Relaxed structures from a DFT study of N on O's site in amorphous In-Ga oxide (In:Ga = 1:2)

They can include metastable forms and reference structures, such as a clean host or a free molecule. Learned potentials proposed many of the starting structures, and made any amorphous part.

A periodic cell (Ga48In24NO107, charge -1), relaxed in HSE06:
180
Lattice="12.9683 0 0 0 12.9683 0 0 0 12.9683" pbc="T T T"
O 6.513 12.528 0.038
O 6.915 4.616 0.137
O 11.02 10.162 0.11
In 8.58 5.937 0.364
In 10.317 2.976 0.507
O 3.509 11.25 0.516
O 10.313 7.131 0.561
Ga 4.423 2.514 0.736
In 3.666 5.844 0.683
Ga 4.785 12.534 0.666
O 12.208 4.972 0.784
Ga 1.302 11.714 0.78
O 9.272 11.981 0.892
Ga 7.993 0.342 0.968
O 5.292 8.953 0.98
O 1.098 9.903 1.05
Ga 0.877 4.199 1.135
O 12.452 12.268 1.142
Ga 12.619 1.155 1.212
Ga 7.249 8.93 1.387
O 1.697 0.375 1.477
O 6.044 2.164 1.638
Ga 7.115 3.668 1.629
Ga 11.689 6.533 1.627
Ga 11.064 11.163 1.715
O 8.986 4.043 1.757
O 10.89 1.577 1.874
N 7.534 7.044 1.938
O 3.019 7.535 1.876
O 0.487 2.67 2.091
O 3.327 2.549 2.21
O 2.057 5.12 2.173
O 4.857 5.267 2.249
O 0.073 7.33 2.546
Ga 4.326 8.623 2.53
O 8.785 9.323 2.536
O 4.556 12.955 2.473
O 6.549 10.711 2.563
O 7.926 0.469 2.838
Ga 2.857 0.864 2.77
Ga 0.477 9.308 2.774
O 11.679 9.747 2.903
O 10.474 6.203 3.092
Ga 1.781 6.805 3.145
Ga 8.93 7.585 3.213
Ga 6.266 6.092 3.258
In 8.398 11.28 3.263
O 6.953 4.238 3.378
O 10.418 11.888 3.364
Ga 5.173 11.448 3.481
In 3.601 4.188 3.575
O 3.936 10.127 3.618
O 1.171 10.991 3.579
In 10.255 1.014 3.731
In 6.107 1.369 3.699
O 5.452 7.816 3.746
In 9.004 4.55 3.8
Ga 0.284 2.645 3.946
O 1.671 8.502 4.008
O 12.444 1.032 4.207
O 2.462 0.508 4.524
O 9.914 2.922 4.533
O 8.064 6.364 4.475
O 12.389 4.113 4.589
O 2.426 5.71 4.627
O 4.443 2.488 4.713
Ga 11.247 6.551 4.76
Ga 2.33 10.061 4.778
O 5.716 12.55 4.815
O 5.049 5.339 4.915
O 10.056 8.009 4.941
In 10.94 10.032 4.854
In 0.603 12.46 4.935
O 1.831 3.117 4.976
O 8.934 10.598 5.194
O 7.11 2.258 5.282
O 12.942 6.543 5.309
Ga 0.888 4.85 5.553
In 5.334 8.6 5.617
O 9.569 0.463 5.669
Ga 3.011 1.762 5.847
In 5.736 3.683 5.93
O 10.251 5.524 5.968
O 3.388 9.211 6.07
O 12.49 9.21 6.078
Ga 3.642 5.983 6.175
Ga 8.802 6.83 6.191
In 10.955 3.527 6.259
O 1.552 11.132 6.256
O 11.884 11.758 6.283
Ga 8.264 1.503 6.452
O 7.463 8.209 6.461
Ga 7.911 9.989 6.52
O 6.109 10.354 6.488
Ga 0.503 7.712 6.652
Ga 10.905 0.231 6.893
In 5.434 12.261 6.899
O 11.884 1.792 7.016
O 3.821 4.321 7.043
O 1.947 6.461 7.003
O 4.838 7.151 7.003
O 4.336 1.046 7.17
O 0.184 4.123 7.198
O 1.722 1.194 7.272
O 9.167 2.833 7.331
O 7.704 5.731 7.262
Ga 0.038 10.55 7.378
O 7.326 0.273 7.52
Ga 2.964 9.713 7.766
O 6.134 3.263 7.934
O 9.654 7.702 8.033
O 3.642 11.423 7.959
Ga 0.424 2.351 8.055
O 12.527 6.886 8.146
O 1.247 9.023 8.069
O 8.768 10.499 8.074
In 6.563 7.205 8.181
Ga 2.367 12.73 8.358
In 8.026 4.117 8.462
O 10.001 12.957 8.5
Ga 4.618 4.512 8.689
In 1.206 5.375 8.651
O 11.783 9.725 8.747
Ga 10.813 6.516 8.8
Ga 9.998 9.347 8.831
Ga 8.231 12.169 8.759
O 0.784 11.757 8.861
O 10.025 4.901 9.037
In 5.133 1.566 9.055
O 3.997 8.953 9.16
O 6.213 11.646 9.156
O 1.328 3.389 9.448
O 5.821 5.731 9.38
Ga 0.022 8.354 9.516
O 12.521 1.483 9.63
O 3.137 5.434 9.582
O 6.751 8.717 9.649
Ga 5.422 10.043 9.602
O 3.285 0.478 9.839
Ga 10.881 0.691 9.967
O 4.507 3.231 10.014
O 1.199 7.015 10.259
O 11.495 7.201 10.444
In 3.344 7.341 10.418
O 6.542 1.058 10.536
O 9.79 2.124 10.494
O 7.605 3.77 10.459
Ga 10.319 3.97 10.576
Ga 0.077 11.478 10.586
O 12.17 4.2 10.713
O 9.543 9.241 10.656
O 8.331 12.075 10.656
O 11.326 12.129 10.9
Ga 0.099 2.567 11.036
O 0.222 9.638 10.989
In 2.835 3.793 11.051
Ga 6.502 12.213 11.105
Ga 7.957 2.131 11.162
Ga 7.82 8.49 11.17
In 6.194 5.267 11.352
O 5.288 10.677 11.35
Ga 2.595 0.561 11.544
O 7.821 6.723 11.483
In 12.876 5.863 11.721
O 1.738 2.151 11.798
O 1.362 12.145 11.84
O 4.558 6.545 11.902
O 2.904 8.803 11.932
In 9.552 11.1 11.998
In 11.025 8.402 12.107
O 9.814 4.508 12.204
O 1.633 4.885 12.471
Ga 1.157 8.927 12.469
O 12.113 2.079 12.593
O 4.059 0.966 12.677
O 4.194 3.962 12.682
O 7.835 9.536 12.661
Ga 4.273 9.802 12.665
O 12.912 7.605 12.816
O 8.44 1.805 12.91
